Relaxed structures: P63/mmc TaS2(0001) on I41/amd HfSiO4(100)

4 cells of TaS2(0001) on 1 of HfSiO4(100), with [1-100] along [001]; the film is strained by +3.6% and −1.3% in the plane and −1.1% along its normal. The learned potential PET-MAD placed the film on the substrate, for up to three pairs of terminations. DFT then relaxed up to 6 Å on each side of the interface, with the rest of the substrate held and the rest of the film rigid, and the same atoms of each slab alone.

The interface (12 Hf, 48 O, 16 S, 12 Si and 8 Ta atoms), relaxed in r2SCAN+rVV10:
96
Lattice="5.9625 0 0 0 6.557 0 0 0 43.2" pbc="T T F"
O 5.711 0.001 6.56
O 4.722 3.277 6.56
O 3.362 1.182 7.613
O 1.109 2.094 7.611
Si 5.926 3.277 7.616
O 1.108 4.462 7.611
O 3.361 5.371 7.611
Si 4.507 6.555 7.617
Hf 3.05 3.277 7.793
Hf 1.419 6.556 7.793
O 4.947 3.279 8.966
O 5.487 6.555 8.965
O 2.587 3.279 9.812
O 1.883 6.555 9.813
Hf 5.941 0 11.017
O 4.043 1.214 11.028
O 0.427 2.063 11.029
Si 1.5 3.277 11.025
Hf 4.493 3.279 11.017
O 0.428 4.492 11.029
O 4.044 5.342 11.028
Si 2.972 6.556 11.025
O 1.904 0 12.24
O 2.567 3.279 12.24
O 5.549 0 13.092
O 4.886 3.279 13.092
Hf 1.491 0 14.305
Si 4.472 0 14.305
O 3.395 1.213 14.305
O 1.077 2.065 14.305
Si 0 3.279 14.305
Hf 2.981 3.279 14.305
O 1.077 4.492 14.305
O 3.395 5.344 14.305
O 5.549 0 15.519
O 4.886 3.279 15.519
O 1.904 0 16.37
O 2.567 3.279 16.37
Hf 0 0 17.584
Si 2.981 0 17.584
O 4.058 1.213 17.584
O 0.414 2.065 17.584
Si 1.491 3.279 17.584
Hf 4.472 3.279 17.584
O 0.414 4.492 17.584
O 4.058 5.344 17.584
O 1.904 0 18.797
O 2.567 3.279 18.797
O 5.549 0 19.649
O 4.886 3.279 19.649
Hf 1.506 0 20.86
Si 4.479 0 20.862
O 3.409 1.217 20.858
O 1.062 2.062 20.861
Hf 2.964 3.279 20.866
Si 5.953 3.279 20.865
O 1.062 4.495 20.861
O 3.41 5.34 20.859
O 5.566 0 22.078
O 4.869 3.279 22.084
O 1.961 0 22.898
O 2.51 3.279 22.91
Hf 0.046 0 24.104
Hf 4.431 3.279 24.117
Si 2.954 0 24.22
O 4.09 1.187 24.24
Si 1.526 3.278 24.238
O 4.09 5.37 24.241
O 0.386 2.092 24.261
O 0.387 4.465 24.261
O 1.755 0 25.283
O 2.728 3.279 25.302
S 5.095 0.001 27.555
S 2.052 1.644 27.598
S 5.069 3.28 27.555
S 2.053 4.915 27.598
Ta 3.997 1.631 29.09
Ta 1.129 3.28 29.146
Ta 3.997 4.928 29.09
Ta 1.143 0.001 29.153
S 5.066 0.001 30.614
S 5.058 3.28 30.607
S 2.093 1.645 30.71
S 2.094 4.914 30.71
S 3.163 0.001 33.638
S 0.181 1.641 33.638
S 3.163 3.28 33.638
S 0.181 4.919 33.638
Ta 1.19 0.001 35.17
Ta 4.171 1.64 35.17
Ta 1.19 3.279 35.17
Ta 4.171 4.918 35.17
S 0.18 1.638 36.716
S 3.161 3.277 36.716
S 0.18 4.917 36.716
S 3.161 6.556 36.716

The slab of I41/amd HfSiO4(100) alone (12 Hf, 48 O and 12 Si atoms), relaxed in r2SCAN+rVV10:
72
Lattice="5.9625 0 0 0 6.557 0 0 0 32" pbc="T T F"
O 5.711 0.001 6.616
O 4.722 3.277 6.616
O 3.362 1.182 7.669
O 1.109 2.094 7.667
Si 5.926 3.277 7.672
O 1.108 4.462 7.666
O 3.361 5.371 7.667
Si 4.507 6.555 7.673
Hf 3.05 3.277 7.849
Hf 1.419 6.556 7.849
O 4.947 3.279 9.021
O 5.487 6.555 9.021
O 2.587 3.279 9.868
O 1.883 6.555 9.869
Hf 5.941 0 11.072
O 4.043 1.214 11.084
O 0.427 2.063 11.085
Si 1.5 3.277 11.081
Hf 4.493 3.279 11.072
O 0.428 4.492 11.085
O 4.044 5.342 11.084
Si 2.972 6.556 11.081
O 1.904 0 12.296
O 2.567 3.279 12.296
O 5.549 0 13.148
O 4.886 3.279 13.148
Hf 1.491 0 14.361
Si 4.472 0 14.361
O 3.395 1.213 14.361
O 1.077 2.065 14.361
Si 0 3.279 14.361
Hf 2.981 3.279 14.361
O 1.077 4.492 14.361
O 3.395 5.344 14.361
O 5.549 0 15.574
O 4.886 3.279 15.574
O 1.904 0 16.426
O 2.567 3.279 16.426
Hf 0 0 17.64
Si 2.981 0 17.64
O 4.058 1.213 17.64
O 0.414 2.065 17.64
Si 1.491 3.279 17.64
Hf 4.472 3.279 17.64
O 0.414 4.492 17.64
O 4.058 5.344 17.64
O 1.904 0 18.853
O 2.567 3.279 18.853
O 5.549 0 19.705
O 4.886 3.279 19.705
Hf 1.512 0 20.925
Si 4.481 0 20.919
O 3.409 1.216 20.919
O 1.062 2.062 20.919
Hf 2.96 3.278 20.925
Si 5.953 3.278 20.919
O 1.062 4.495 20.919
O 3.409 5.341 20.919
O 5.572 0 22.131
O 4.862 3.279 22.132
O 2.505 3.279 22.978
O 1.968 6.556 22.978
Hf 4.411 3.278 24.154
Hf 0.062 6.556 24.154
Si 2.945 -0.001 24.325
O 4.093 1.181 24.328
O 0.379 2.096 24.328
Si 1.528 3.278 24.325
O 0.379 4.46 24.328
O 4.093 5.374 24.328
O 2.738 3.277 25.379
O 1.735 6.556 25.379

The strained slab of P63/mmc TaS2(0001) alone (16 S and 8 Ta atoms), relaxed in r2SCAN+rVV10:
24
Lattice="5.9625 0 0 0 6.557 0 0 0 22.4" pbc="T T F"
S 5.102 0.008 6.622
S 2.12 1.648 6.622
S 5.102 3.287 6.622
S 2.12 4.926 6.622
Ta 1.116 0.009 8.168
Ta 4.097 1.648 8.168
Ta 1.116 3.287 8.168
Ta 4.097 4.926 8.168
S 5.104 0.008 9.707
S 2.122 1.648 9.707
S 5.104 3.287 9.707
S 2.122 4.926 9.707
S 3.164 0.009 12.698
S 0.183 1.648 12.698
S 3.164 3.288 12.698
S 0.183 4.927 12.698
Ta 1.191 0.009 14.23
Ta 4.173 1.648 14.23
Ta 1.191 3.287 14.23
Ta 4.173 4.926 14.23
S 3.162 0.007 15.776
S 0.181 1.646 15.776
S 3.162 3.285 15.776
S 0.181 4.925 15.776
